Relaxed structures: Fm-3m Mg2Ge(111) on Fd-3m Ge(111)

3 cells of Mg2Ge(111) on 4 of Ge(111), with [11-2] along [10-1]; the film is strained by +3.0% and +3.0% in the plane and −1.2% along its normal. The learned potential PET-MAD placed the film on the substrate, for up to three pairs of terminations. DFT then relaxed up to 6 Å on each side of the interface, with the rest of the substrate held and the rest of the film rigid, and the same atoms of each slab alone.

The interface (77 Ge, 4 H and 42 Mg atoms), relaxed in r2SCAN+rVV10:
123
Lattice="8.0016 0 0 -4.0008 6.9296 0 0 0 61.44" pbc="T T F"
H 2.011 1.156 6.893
H 6.012 1.156 6.893
H 0.01 4.621 6.893
H 4.011 4.621 6.893
Ge 2.009 1.157 8.434
Ge 6.01 1.157 8.434
Ge 0.009 4.622 8.434
Ge 4.01 4.622 8.434
Ge 0.008 2.312 9.214
Ge 4.009 2.312 9.214
Ge -1.992 5.776 9.214
Ge 2.008 5.776 9.214
Ge 0.007 2.311 11.659
Ge 4.008 2.311 11.659
Ge -1.993 5.775 11.659
Ge 2.008 5.775 11.659
Ge 0.007 0.001 12.481
Ge 4.008 0.001 12.481
Ge -1.993 3.465 12.481
Ge 2.007 3.465 12.481
Ge 0 0 14.93
Ge 4.001 0 14.93
Ge -2 3.465 14.93
Ge 2 3.465 14.93
Ge 2 1.155 15.747
Ge 6.001 1.155 15.747
Ge 0 4.62 15.747
Ge 4.001 4.62 15.747
Ge 2 1.155 18.197
Ge 6.001 1.155 18.197
Ge 0 4.62 18.197
Ge 4.001 4.62 18.197
Ge 0 2.31 19.013
Ge 4.001 2.31 19.013
Ge -2 5.775 19.013
Ge 2 5.775 19.013
Ge 0 2.31 21.463
Ge 4.001 2.31 21.463
Ge -2 5.775 21.463
Ge 2 5.775 21.463
Ge 0 0 22.28
Ge 4.001 0 22.28
Ge -2 3.465 22.28
Ge 2 3.465 22.28
Ge 3.989 0.015 24.733
Ge -1.99 3.477 24.732
Ge 4 6.915 24.737
Ge 1.995 3.465 24.771
Ge 5.994 1.166 25.507
Ge 1.981 1.146 25.583
Ge 4.011 4.614 25.577
Ge -0.013 4.651 25.567
Ge 6.029 1.146 27.952
Ge 0.017 4.597 28.037
Ge 2.013 1.166 28.065
Ge 3.984 4.626 28.056
Ge 4.057 2.309 28.823
Ge -0.014 2.283 28.867
Ge 1.974 5.809 28.851
Ge -1.993 5.768 28.979
Mg 3.368 1.252 31.182
Mg -0.646 3.352 31.198
Mg 3.184 5.784 31.197
Ge -2.029 5.777 31.681
Ge 1.98 3.46 32.105
Ge 5.961 1.158 32.153
Mg 0.639 1.159 32.868
Mg 4.636 3.461 32.873
Mg 0.639 5.777 32.87
Mg 5.962 1.157 34.806
Mg 1.97 3.462 34.782
Mg -2.035 5.771 34.783
Ge 0.648 1.127 35.653
Ge 4.649 3.496 35.663
Ge 0.602 5.768 35.654
Mg 3.302 1.158 36.567
Mg -0.699 3.468 36.567
Mg 3.302 5.777 36.567
Mg 0.635 1.157 38.397
Mg 4.636 3.466 38.397
Mg 0.635 5.776 38.397
Ge 3.303 1.157 39.29
Ge -0.698 3.467 39.29
Ge 3.303 5.777 39.29
Mg 5.969 1.158 40.183
Mg 1.968 3.468 40.183
Mg -2.032 5.777 40.183
Mg 3.303 1.157 42.014
Mg -0.698 3.466 42.014
Mg 3.303 5.776 42.014
Ge 5.97 1.157 42.906
Ge 1.97 3.467 42.906
Ge -2.031 5.777 42.906
Mg 0.635 1.158 43.8
Mg 4.636 3.468 43.8
Mg 0.635 5.777 43.8
Mg 5.97 1.157 45.63
Mg 1.969 3.466 45.63
Mg -2.032 5.776 45.63
Ge 0.636 1.157 46.523
Ge 4.637 3.467 46.523
Ge 0.636 5.777 46.523
Mg 3.302 1.158 47.417
Mg -0.699 3.468 47.417
Mg 3.302 5.777 47.417
Mg 0.635 1.157 49.247
Mg 4.636 3.466 49.247
Mg 0.635 5.776 49.247
Ge 3.302 1.157 50.123
Ge -0.699 3.467 50.123
Ge 3.302 5.777 50.123
Mg 5.97 1.156 51.047
Mg 1.969 3.466 51.047
Mg -2.032 5.776 51.047
Mg 3.3 1.154 52.839
Mg -0.7 3.464 52.839
Mg 3.301 5.773 52.839
Ge 5.964 1.151 53.821
Ge 1.963 3.461 53.821
Ge -2.037 5.771 53.821
Mg 0.629 1.153 54.447
Mg 4.63 3.463 54.447
Mg 0.629 5.773 54.447

The strained slab of Fm-3m Mg2Ge(111) alone (21 Ge and 42 Mg atoms), relaxed in r2SCAN+rVV10:
63
Lattice="8.0016 0 0 -4.0008 6.9296 0 0 0 38.4" pbc="T T F"
Mg 3.311 1.157 7.658
Mg -0.691 3.469 7.658
Mg 3.313 5.777 7.659
Ge 5.977 1.155 8.291
Ge 1.976 3.464 8.291
Ge -2.023 5.776 8.291
Mg 0.644 1.157 9.271
Mg 4.647 3.467 9.271
Mg 0.644 5.776 9.271
Mg 5.979 1.157 11.063
Mg 1.978 3.467 11.063
Mg -2.023 5.777 11.061
Ge 0.643 1.157 11.984
Ge 4.644 3.467 11.985
Ge 0.643 5.777 11.984
Mg 3.31 1.158 12.861
Mg -0.691 3.468 12.861
Mg 3.31 5.777 12.861
Mg 0.644 1.157 14.691
Mg 4.644 3.466 14.691
Mg 0.644 5.776 14.691
Ge 3.311 1.157 15.584
Ge -0.689 3.467 15.584
Ge 3.311 5.777 15.584
Mg 5.977 1.158 16.478
Mg 1.977 3.468 16.478
Mg -2.024 5.777 16.478
Mg 3.311 1.157 18.308
Mg -0.69 3.466 18.308
Mg 3.311 5.776 18.308
Ge 5.979 1.157 19.201
Ge 1.978 3.467 19.201
Ge -2.023 5.777 19.201
Mg 0.643 1.158 20.095
Mg 4.644 3.468 20.095
Mg 0.643 5.777 20.095
Mg 5.978 1.157 21.925
Mg 1.977 3.466 21.925
Mg -2.023 5.776 21.925
Ge 0.644 1.157 22.818
Ge 4.645 3.467 22.818
Ge 0.644 5.777 22.818
Mg 3.31 1.158 23.712
Mg -0.691 3.468 23.712
Mg 3.31 5.777 23.712
Mg 0.644 1.157 25.542
Mg 4.644 3.466 25.542
Mg 0.644 5.776 25.542
Ge 3.31 1.157 26.418
Ge -0.691 3.467 26.418
Ge 3.31 5.777 26.418
Mg 5.978 1.156 27.341
Mg 1.977 3.466 27.341
Mg -2.024 5.776 27.341
Mg 3.309 1.154 29.133
Mg -0.692 3.464 29.133
Mg 3.309 5.773 29.133
Ge 5.972 1.151 30.115
Ge 1.972 3.461 30.115
Ge -2.029 5.771 30.115
Mg 0.637 1.153 30.742
Mg 4.638 3.463 30.742
Mg 0.637 5.773 30.742
